Relaxed surfaces of ReMo2Ir3 (Pmma)

Miller indices refer to the conventional cell with roughly a = 4.4 Å, b = 8.2 Å, c = 4.8 Å. A slab's termination, or an adsorbate's site, needn't be the most stable one. Unless it was free, the lattice is the bulk crystal's, which may come from another functional.

A (100) slab (12 Ir, 8 Mo and 4 Re atoms), relaxed in r2SCAN:
24
Lattice="4.8162 0 0 0 8.2458 0 0 0 21.1842" pbc="T T F"
Ir 1.555 1.348 7.345
Ir 1.545 4.123 7.319
Ir 1.555 6.898 7.345
Re 4.035 0 7.41
Mo 4.003 2.704 7.378
Mo 4.003 5.542 7.378
Re 0.782 0 9.438
Mo 0.809 2.743 9.412
Mo 0.809 5.503 9.412
Ir 3.246 1.363 9.513
Ir 3.263 4.123 9.487
Ir 3.246 6.883 9.513
Re 4.034 0 11.746
Ir 1.57 1.363 11.672
Ir 1.553 4.123 11.697
Ir 1.57 6.883 11.672
Mo 4.007 2.743 11.772
Mo 4.007 5.503 11.772
Re 0.782 0 13.774
Ir 3.261 1.348 13.839
Mo 0.813 2.704 13.806
Mo 0.813 5.542 13.806
Ir 3.261 6.898 13.839
Ir 3.271 4.123 13.865

A (100) slab with H2O added as an adsorbate (2 H, 24 Ir, 16 Mo, 1 O and 8 Re atoms), relaxed in r2SCAN with the first 24 atoms held:
51
Lattice="4.8162 8.2458 0 -4.8162 8.2458 0 0 0 21.1842" pbc="T T F"
Mo -0.813 2.704 6.128
Ir 1.545 4.123 6.069
Mo -0.813 5.542 6.128
Ir -3.261 6.898 6.095
Ir 1.555 6.898 6.095
Ir -3.261 9.594 6.095
Ir 1.555 9.594 6.095
Mo -0.813 10.95 6.128
Ir 1.545 12.369 6.069
Mo -0.813 13.788 6.128
Re -0.782 8.246 6.16
Re 4.035 8.246 6.16
Mo 0.809 2.743 8.162
Ir -1.553 4.123 8.237
Mo 0.809 5.503 8.162
Re -4.034 8.246 8.188
Re 0.782 8.246 8.188
Mo 0.809 10.989 8.162
Ir -1.553 12.369 8.237
Mo 0.809 13.748 8.162
Ir -1.57 6.883 8.263
Ir 3.246 6.883 8.263
Ir -1.57 9.609 8.263
Ir 3.246 9.609 8.263
Ir -3.246 6.885 10.42
Ir 1.57 6.879 10.42
Ir -3.249 9.614 10.421
Ir 1.569 9.609 10.417
Ir 1.55 12.368 10.443
Mo -0.803 2.742 10.535
Ir 1.549 4.117 10.451
Mo -0.811 5.506 10.512
Re -0.782 8.247 10.486
Re 4.033 8.247 10.484
Mo -0.815 10.989 10.517
Mo -0.809 13.748 10.515
Mo 0.811 5.545 12.548
Re -4.042 8.233 12.518
Re 0.781 8.247 12.525
Mo 0.846 2.712 12.61
Ir -1.572 4.127 12.603
Ir -1.557 6.899 12.585
Ir 3.262 6.899 12.587
Ir -1.544 9.591 12.588
Ir 3.237 9.586 12.581
Mo 0.804 10.946 12.557
Ir -1.529 12.373 12.613
Mo 0.81 13.797 12.56
O 0.746 2.803 14.899
H -0.019 2.245 15.106
H -3.29 10.566 15.207

A (100) slab with H2O added as an adsorbate (2 H, 24 Ir, 16 Mo, 1 O and 8 Re atoms), relaxed in r2SCAN with the first 24 atoms held:
51
Lattice="4.8162 8.2458 0 -4.8162 8.2458 0 0 0 21.1842" pbc="T T F"
Mo -0.813 2.704 6.128
Ir 1.545 4.123 6.069
Mo -0.813 5.542 6.128
Ir -3.261 6.898 6.095
Ir 1.555 6.898 6.095
Ir -3.261 9.594 6.095
Ir 1.555 9.594 6.095
Mo -0.813 10.95 6.128
Ir 1.545 12.369 6.069
Mo -0.813 13.788 6.128
Re -0.782 8.246 6.16
Re 4.035 8.246 6.16
Mo 0.809 2.743 8.162
Ir -1.553 4.123 8.237
Mo 0.809 5.503 8.162
Re -4.034 8.246 8.188
Re 0.782 8.246 8.188
Mo 0.809 10.989 8.162
Ir -1.553 12.369 8.237
Mo 0.809 13.748 8.162
Ir -1.57 6.883 8.263
Ir 3.246 6.883 8.263
Ir -1.57 9.609 8.263
Ir 3.246 9.609 8.263
Ir 1.552 4.119 10.445
Ir -3.249 6.888 10.429
Ir 1.568 6.881 10.417
Ir -3.249 9.605 10.427
Ir 1.568 9.61 10.419
Ir 1.553 12.372 10.442
Mo -0.81 2.746 10.51
Mo -0.811 5.502 10.512
Re -0.786 8.245 10.491
Re 4.039 8.243 10.504
Mo -0.811 10.989 10.515
Mo -0.811 13.748 10.506
Mo 0.809 2.729 12.547
Re 0.777 8.242 12.523
Mo 0.804 13.765 12.545
Ir -1.546 4.123 12.612
Mo 0.812 5.54 12.56
Ir -1.537 6.888 12.588
Ir 3.238 6.885 12.582
Re -4.006 8.246 12.565
Ir -1.535 9.6 12.585
Ir 3.23 9.601 12.575
Mo 0.811 10.959 12.558
Ir -1.544 12.371 12.613
O -4.009 8.316 14.846
H -3.194 7.862 15.111
H 0.068 15.987 15.097

A (100) slab with NH3 added as an adsorbate (3 H, 24 Ir, 16 Mo, 1 N and 8 Re atoms), relaxed in r2SCAN with the first 24 atoms held:
52
Lattice="4.8162 8.2458 0 -4.8162 8.2458 0 0 0 21.1842" pbc="T T F"
Mo -0.813 2.704 6.128
Ir 1.545 4.123 6.069
Mo -0.813 5.542 6.128
Ir -3.261 6.898 6.095
Ir 1.555 6.898 6.095
Ir -3.261 9.594 6.095
Ir 1.555 9.594 6.095
Mo -0.813 10.95 6.128
Ir 1.545 12.369 6.069
Mo -0.813 13.788 6.128
Re -0.782 8.246 6.16
Re 4.035 8.246 6.16
Mo 0.809 2.743 8.162
Ir -1.553 4.123 8.237
Mo 0.809 5.503 8.162
Re -4.034 8.246 8.188
Re 0.782 8.246 8.188
Mo 0.809 10.989 8.162
Ir -1.553 12.369 8.237
Mo 0.809 13.748 8.162
Ir -1.57 6.883 8.263
Ir 3.246 6.883 8.263
Ir -1.57 9.609 8.263
Ir 3.246 9.609 8.263
Ir -3.245 6.883 10.418
Ir 1.568 6.88 10.416
Ir -3.245 9.61 10.418
Ir 1.571 9.608 10.42
Ir 1.55 12.369 10.441
Mo -0.813 2.74 10.509
Ir 1.548 4.132 10.452
Mo -0.803 5.503 10.541
Re -0.784 8.245 10.487
Re 4.033 8.242 10.489
Mo -0.81 10.989 10.515
Mo -0.816 13.751 10.518
Mo 0.81 2.7 12.539
Re -4.037 8.246 12.526
Re 0.775 8.262 12.515
Ir -1.572 4.114 12.602
Mo 0.848 5.542 12.639
Ir -1.578 6.906 12.582
Ir 3.274 6.901 12.591
Ir -1.556 9.593 12.59
Ir 3.261 9.595 12.587
Mo 0.809 10.94 12.562
Ir -1.523 12.361 12.614
Mo 0.804 13.787 12.554
N 0.78 5.464 14.927
H 0.247 4.678 15.284
H 1.723 5.411 15.297
H 0.347 6.313 15.272

A (100) slab with NH3 added as an adsorbate (3 H, 24 Ir, 16 Mo, 1 N and 8 Re atoms), relaxed in r2SCAN with the first 24 atoms held:
52
Lattice="4.8162 8.2458 0 -4.8162 8.2458 0 0 0 21.1842" pbc="T T F"
Mo -0.813 2.704 6.128
Ir 1.545 4.123 6.069
Mo -0.813 5.542 6.128
Ir -3.261 6.898 6.095
Ir 1.555 6.898 6.095
Ir -3.261 9.594 6.095
Ir 1.555 9.594 6.095
Mo -0.813 10.95 6.128
Ir 1.545 12.369 6.069
Mo -0.813 13.788 6.128
Re -0.782 8.246 6.16
Re 4.035 8.246 6.16
Mo 0.809 2.743 8.162
Ir -1.553 4.123 8.237
Mo 0.809 5.503 8.162
Re -4.034 8.246 8.188
Re 0.782 8.246 8.188
Mo 0.809 10.989 8.162
Ir -1.553 12.369 8.237
Mo 0.809 13.748 8.162
Ir -1.57 6.883 8.263
Ir 3.246 6.883 8.263
Ir -1.57 9.609 8.263
Ir 3.246 9.609 8.263
Ir 1.553 4.12 10.441
Ir -3.249 6.889 10.426
Ir 1.566 6.881 10.418
Ir -3.249 9.603 10.426
Ir 1.566 9.61 10.417
Ir 1.553 12.371 10.441
Mo -0.81 2.744 10.506
Mo -0.812 5.503 10.514
Re -0.788 8.246 10.493
Re 4.041 8.246 10.51
Mo -0.812 10.989 10.513
Mo -0.811 13.747 10.506
Mo 0.807 2.733 12.539
Re 0.778 8.246 12.522
Mo 0.807 13.759 12.539
Ir -1.544 4.119 12.615
Mo 0.81 5.532 12.561
Ir -1.533 6.888 12.588
Ir 3.228 6.884 12.575
Re -4.003 8.246 12.592
Ir -1.533 9.604 12.588
Ir 3.228 9.608 12.574
Mo 0.81 10.959 12.561
Ir -1.544 12.372 12.615
N -4.024 8.241 14.834
H 0.272 0.792 15.189
H -3.073 8.286 15.187
H 0.348 15.647 15.19

A (100) slab with NH3 added as an adsorbate (3 H, 24 Ir, 16 Mo, 1 N and 8 Re atoms), relaxed in r2SCAN with the first 24 atoms held:
52
Lattice="4.8162 8.2458 0 -4.8162 8.2458 0 0 0 21.1842" pbc="T T F"
Mo -0.813 2.704 6.128
Ir 1.545 4.123 6.069
Mo -0.813 5.542 6.128
Ir -3.261 6.898 6.095
Ir 1.555 6.898 6.095
Ir -3.261 9.594 6.095
Ir 1.555 9.594 6.095
Mo -0.813 10.95 6.128
Ir 1.545 12.369 6.069
Mo -0.813 13.788 6.128
Re -0.782 8.246 6.16
Re 4.035 8.246 6.16
Mo 0.809 2.743 8.162
Ir -1.553 4.123 8.237
Mo 0.809 5.503 8.162
Re -4.034 8.246 8.188
Re 0.782 8.246 8.188
Mo 0.809 10.989 8.162
Ir -1.553 12.369 8.237
Mo 0.809 13.748 8.162
Ir -1.57 6.883 8.263
Ir 3.246 6.883 8.263
Ir -1.57 9.609 8.263
Ir 3.246 9.609 8.263
Ir -3.243 6.884 10.422
Ir 1.572 6.881 10.416
Ir -3.244 9.61 10.416
Ir 1.573 9.608 10.422
Ir 1.557 12.369 10.432
Mo -0.804 2.751 10.513
Ir 1.57 4.123 10.455
Mo -0.804 5.495 10.513
Re 4.032 8.241 10.49
Re -0.784 8.251 10.49
Mo -0.819 10.994 10.522
Mo -0.819 13.743 10.522
Mo 0.789 2.687 12.55
Mo 0.789 5.558 12.55
Re -4.035 8.243 12.528
Re 0.781 8.248 12.528
Mo 0.824 10.926 12.531
Mo 0.824 13.812 12.531
Ir -1.546 4.123 12.622
Ir -1.558 6.894 12.587
Ir 3.27 6.915 12.592
Ir -1.546 9.577 12.592
Ir 3.258 9.598 12.587
Ir -1.608 12.369 12.683
N -1.455 12.369 14.881
H -1.915 11.54 15.246
H -0.498 12.369 15.216
H -1.915 13.197 15.246
